Relaxed surfaces of BaLiAl3N4 (I41/a)

Miller indices refer to the conventional cell with roughly a = 11.4 Å, c = 13.3 Å. A slab's termination, or an adsorbate's site, needn't be the most stable one. Unless it was free, the lattice is the bulk crystal's, which may come from another functional.

A (100) slab (48 Al, 16 Ba, 16 Li and 64 N atoms), relaxed in r2SCAN+rVV10:
144
Lattice="11.3729 0 0 0 13.3397 0 0 0 27.1713" pbc="T T F"
Ba 10.979 0.947 7.829
Ba 5.293 12.393 7.829
Ba 5.581 3.264 8.142
Ba 11.267 10.076 8.142
N 3.732 1.058 8.887
N 9.402 2.543 8.877
N 3.715 10.797 8.877
N 9.418 12.282 8.887
N 3.31 4.197 8.982
N 8.996 9.142 8.982
N 9.15 5.891 9.095
N 3.463 7.449 9.095
Al 2.659 2.518 9.214
Al 2.582 5.874 9.185
Al 8.269 7.466 9.185
Al 8.346 10.822 9.214
Li 8.376 0.879 9.333
Li 2.69 12.461 9.333
Al 8.714 4.155 9.526
Al 3.028 9.185 9.526
N 1.009 2.267 9.921
N 6.696 11.073 9.921
N 0.959 6.005 10.006
N 6.646 7.335 10.006
N 6.619 0.948 10.15
N 0.932 12.392 10.15
N 6.94 4.077 10.174
N 1.254 9.263 10.174
Al 10.509 5.884 10.332
Al 4.823 7.456 10.332
Al 10.523 2.497 10.362
Al 4.837 10.842 10.362
Al 4.71 0.864 10.476
Al 10.396 12.476 10.476
Li 4.303 4.241 10.745
Li 9.989 9.099 10.745
Li 1.306 4.2 10.801
Li 6.992 9.14 10.801
Al 1.053 0.717 10.997
Al 6.691 5.751 10.967
Al 1.004 7.589 10.967
Al 6.74 12.622 10.997
Al 6.659 2.526 11.157
N 10.072 4.141 11.218
N 4.386 9.198 11.218
Al 0.972 10.814 11.157
N 10.494 0.844 11.325
N 4.808 12.496 11.325
N 4.691 2.419 11.569
N 4.777 5.971 11.584
N 10.463 7.368 11.584
N 10.377 10.921 11.569
Li 8.767 0.863 12.398
Li 3.081 12.476 12.398
N 7.813 5.859 12.519
N 2.127 7.481 12.519
N 2.068 0.924 12.576
Al 3.105 2.516 12.576
N 2.295 4.228 12.644
Al 8.731 4.215 12.579
Al 3.192 5.918 12.63
Al 8.878 7.422 12.63
Al 3.045 9.125 12.579
N 7.981 9.112 12.644
Al 8.791 10.824 12.576
N 7.755 12.416 12.576
N 7.673 2.629 12.749
N 1.987 10.71 12.749
Ba 11.36 2.465 13.445
Ba 5.673 10.875 13.445
Ba 0.118 5.805 13.481
Ba 5.804 7.535 13.481
Ba 5.569 0.865 13.69
Ba 5.699 4.205 13.726
Ba 0.013 9.134 13.726
Ba 11.255 12.474 13.69
N 9.386 4.04 14.422
N 3.7 9.299 14.422
Al 2.495 0.752 14.541
N 3.392 2.442 14.527
N 9.078 10.898 14.527
Al 8.181 12.588 14.541
Al 8.328 2.455 14.592
Al 2.582 4.154 14.595
N 3.618 5.746 14.595
N 9.305 7.593 14.595
Al 8.268 9.185 14.595
Al 2.642 10.885 14.592
N 9.246 0.811 14.652
N 3.56 12.529 14.652
Li 8.292 5.806 14.773
Li 2.606 7.533 14.773
N 0.91 0.699 15.587
N 0.996 4.251 15.602
N 6.682 9.089 15.602
N 6.596 12.641 15.587
N 6.565 5.826 15.846
N 0.879 7.513 15.846
N 6.987 2.529 15.953
Al 10.401 4.144 16.014
Al 4.714 9.195 16.014
N 1.301 10.811 15.953
Al 10.368 0.919 16.204
Al 4.633 5.953 16.174
Al 10.32 7.387 16.174
Al 4.682 12.421 16.204
Li 1.384 2.429 16.426
Li 4.381 2.47 16.37
Li 7.07 10.911 16.426
Li 10.067 10.87 16.37
Al 0.977 5.806 16.696
Al 6.663 7.534 16.696
Al 6.55 0.786 16.839
Al 6.536 4.172 16.809
Al 0.85 9.167 16.809
Al 0.864 12.554 16.839
N 10.119 2.593 16.997
N 10.44 5.722 17.021
N 4.754 7.618 17.021
N 4.433 10.747 16.997
N 4.727 0.665 17.165
N 10.414 12.675 17.165
N 4.677 4.403 17.25
N 10.364 8.937 17.25
Al 8.345 2.515 17.646
Al 2.659 10.824 17.646
Li 8.683 5.791 17.838
Li 2.996 7.549 17.838
Al 3.104 0.796 17.986
Al 3.027 4.152 17.958
Al 8.714 9.188 17.958
Al 8.791 12.544 17.986
N 7.91 0.779 18.076
N 2.223 12.561 18.076
N 2.377 2.472 18.19
N 8.063 10.867 18.19
N 7.658 4.127 18.295
N 1.955 5.612 18.284
N 7.641 7.728 18.284
N 1.971 9.212 18.295
Ba 0.105 3.406 19.029
Ba 5.792 9.934 19.029
Ba 6.08 5.723 19.342
Ba 0.394 7.616 19.342

A (100) slab (48 Al, 16 Ba, 16 Li and 64 N atoms), relaxed in r2SCAN+rVV10 with the first 56 atoms held:
144
Lattice="11.3729 0 0 0 13.3397 0 0 0 26.4322" pbc="T T F"
N 1.019 2.405 11.224
N 0.902 5.989 11.158
N 6.589 7.35 11.158
N 6.706 10.935 11.224
N 6.804 4.137 11.322
N 1.118 9.203 11.322
N 6.592 0.904 11.439
N 0.906 12.436 11.439
Al 10.428 2.558 11.646
Al 4.742 10.781 11.646
Al 4.639 0.799 11.753
Li 4.428 4.223 11.818
Al 10.378 5.788 11.765
Al 4.691 7.552 11.765
Li 10.114 9.116 11.818
Al 10.326 12.541 11.753
Li 1.259 4.223 12.186
Al 6.681 5.788 12.239
Al 0.995 7.552 12.239
Li 6.945 9.116 12.186
Al 1.047 0.799 12.251
Al 6.734 12.541 12.251
Al 6.631 2.558 12.358
Al 0.945 10.781 12.358
N 10.467 0.904 12.565
N 4.781 12.436 12.565
N 10.255 4.137 12.682
N 4.569 9.203 12.682
N 4.667 2.405 12.78
N 4.784 5.989 12.846
N 10.471 7.35 12.846
N 10.354 10.935 12.78
Li 8.714 0.888 13.586
Li 3.027 12.451 13.586
N 7.849 5.868 13.727
N 2.163 7.472 13.727
N 2.065 0.93 13.826
Al 3.092 2.536 13.798
Al 8.778 10.803 13.798
N 7.751 12.409 13.826
N 7.686 2.654 13.943
N 2.28 4.239 13.939
Al 8.767 4.217 13.85
Al 3.199 5.893 13.9
Al 8.885 7.447 13.9
Al 3.08 9.123 13.85
N 7.966 9.101 13.939
N 1.999 10.685 13.943
Ba 0.001 2.51 14.72
Ba 5.687 10.829 14.72
Ba 5.561 0.825 14.844
Ba 0.125 5.845 14.846
Ba 5.812 7.495 14.846
Ba 11.247 12.515 14.844
Ba 5.686 4.16 14.971
Ba -0.001 9.18 14.971
Li 8.402 5.831 7.9
Li 2.715 7.509 7.9
N 7.994 0.763 8.08
N 2.307 12.577 8.08
Al 2.892 4.136 8.2
Al 8.579 9.204 8.2
N 1.997 5.741 8.261
N 7.684 7.598 8.261
Al 2.91 0.866 8.44
N 2.033 2.467 8.358
N 7.806 4.045 8.376
N 2.119 9.295 8.376
N 7.72 10.873 8.358
Al 8.597 12.473 8.44
Al 8.537 2.41 8.459
Al 2.85 10.93 8.459
Ba 11.316 4.258 8.949
Ba 5.63 9.082 8.949
Ba 5.667 5.795 8.989
Ba 11.353 7.545 8.989
Ba 0.014 0.731 9.114
Ba 5.701 12.609 9.114
Ba 5.702 2.62 9.33
Ba 0.016 10.719 9.33
N 9.435 2.619 10.075
N 3.47 4.22 10.061
N 9.156 9.12 10.061
N 3.749 10.721 10.075
N 3.638 1.001 10.16
Al 8.353 4.26 10.24
Al 2.52 5.893 10.152
N 9.281 5.89 10.241
N 3.594 7.45 10.241
Al 8.206 7.446 10.152
Al 2.667 9.08 10.24
N 9.325 12.339 10.16
Al 2.579 2.596 10.315
Al 8.266 10.744 10.315
Li 8.407 0.866 10.624
Li 2.72 12.474 10.624
N 3.402 2.43 15.701
N 9.442 4.109 15.688
N 3.755 9.231 15.688
N 9.088 10.909 15.701
Al 2.538 0.769 15.842
N 3.64 5.787 15.793
N 9.327 7.553 15.793
Al 8.224 12.57 15.842
N 9.284 0.748 15.902
N 3.597 12.591 15.902
Li 8.387 5.757 16.272
Li 2.701 7.583 16.272
Al 8.69 2.492 16.434
Al 3.004 10.848 16.434
Al 2.911 4.087 16.484
Al 8.598 9.252 16.484
N 0.995 0.631 16.898
N 6.682 12.708 16.898
N 1.145 4.314 17.148
N 6.831 9.026 17.148
N 7.013 2.566 17.256
N 6.593 5.706 17.296
N 0.906 7.633 17.296
N 1.327 10.773 17.256
Al 10.421 4.197 17.361
Al 4.734 9.142 17.361
Al 10.364 0.77 17.472
Al 4.506 5.915 17.452
Al 10.193 7.425 17.452
Al 4.677 12.57 17.472
N 10.119 2.508 17.815
N 4.432 10.831 17.815
Al 6.462 0.951 17.864
Li 0.811 2.456 17.931
Al 6.15 4.02 17.9
N 4.322 4.149 17.925
Al 0.797 5.929 17.944
Al 6.483 7.411 17.944
N 10.009 9.191 17.925
Al 0.464 9.319 17.9
Li 6.498 10.884 17.931
Al 0.776 12.389 17.864
N 10.359 5.794 18.189
N 4.673 7.545 18.189
N 4.796 0.734 18.477
Li 3.933 2.37 18.544
Li 9.619 10.97 18.544
N 10.483 12.605 18.477
